Relaxed surfaces of MgS (P63mc)

Miller indices refer to the conventional cell with roughly a = 4.0 Å, c = 6.4 Å. A slab's termination, or an adsorbate's site, needn't be the most stable one. Unless it was free, the lattice is the bulk crystal's, which may come from another functional.

A (10-10) slab (8 Mg and 8 S atoms), relaxed in r2SCAN+rVV10:
16
Lattice="4.0187 0 0 0 6.4364 0 0 0 25.9211" pbc="T T F"
S 2.009 2.516 7.038
Mg 2.009 0.268 7.608
Mg 0 3.155 8.197
S 0 5.639 8.368
S 0 2.404 10.586
Mg 0 6.397 10.715
Mg 2.009 3.153 11.749
S 2.009 5.609 11.84
S 2.009 2.391 14.081
Mg 2.009 6.371 14.172
Mg 0 3.179 15.206
S 0 5.622 15.335
S 0 2.42 17.553
Mg 0 6.373 17.724
Mg 2.009 3.486 18.313
S 2.009 5.734 18.883

A (11-20) slab (14 Mg and 14 S atoms), relaxed in r2SCAN+rVV10:
28
Lattice="6.4364 0 0 0 6.9607 0 0 0 26.3762" pbc="T T F"
S 5.69 2.223 7.057
S 2.472 4.738 7.057
Mg 3.408 2.616 7.498
Mg 0.19 4.345 7.498
Mg 6.389 1.148 9.099
Mg 3.17 5.812 9.099
S 2.418 1.185 9.174
S 5.637 5.776 9.174
Mg 3.183 2.327 11.198
S 5.639 2.307 11.157
Mg 6.402 4.634 11.198
S 2.421 4.654 11.157
S 2.407 1.158 13.188
Mg 6.39 1.165 13.188
Mg 3.172 5.796 13.188
S 5.626 5.802 13.188
Mg 3.183 2.327 15.178
S 5.639 2.307 15.219
Mg 6.402 4.634 15.178
S 2.421 4.654 15.219
S 2.418 1.185 17.203
S 5.637 5.776 17.203
Mg 6.389 1.148 17.278
Mg 3.17 5.812 17.278
Mg 3.408 2.616 18.879
Mg 0.19 4.345 18.879
S 5.69 2.223 19.32
S 2.472 4.738 19.32

A (21-30) slab (16 Mg and 16 S atoms), relaxed in r2SCAN+rVV10:
32
Lattice="6.4364 0 0 0 10.6326 0 0 0 23.9666" pbc="T T F"
S 2.469 8.4 7.045
S 5.682 5.936 7.536
Mg 0.204 8.088 7.58
Mg 3.398 6.405 7.882
S 2.464 1.579 8.345
Mg 0.196 1.371 8.844
Mg 3.13 9.942 8.79
S 5.618 9.828 8.929
Mg 6.377 5.283 9.748
S 2.405 5.303 9.787
Mg 3.151 2.984 10.16
S 5.613 3.01 10.253
S 2.402 9.124 11.05
Mg 6.377 9.089 11.173
Mg 3.165 6.838 11.519
S 5.621 6.802 11.548
S 2.403 2.312 12.419
Mg 6.383 2.276 12.447
Mg 3.159 0.025 12.794
S 5.62 10.622 12.916
S 2.395 6.103 13.714
Mg 6.369 6.129 13.806
Mg 3.159 3.83 14.219
S 5.623 3.81 14.18
S 2.4 9.918 15.037
Mg 3.414 7.743 15.123
Mg 6.348 9.804 15.176
S 5.682 7.534 15.622
Mg 0.18 2.708 16.084
Mg 3.423 1.025 16.387
S 2.463 3.177 16.43
S 5.687 0.714 16.922
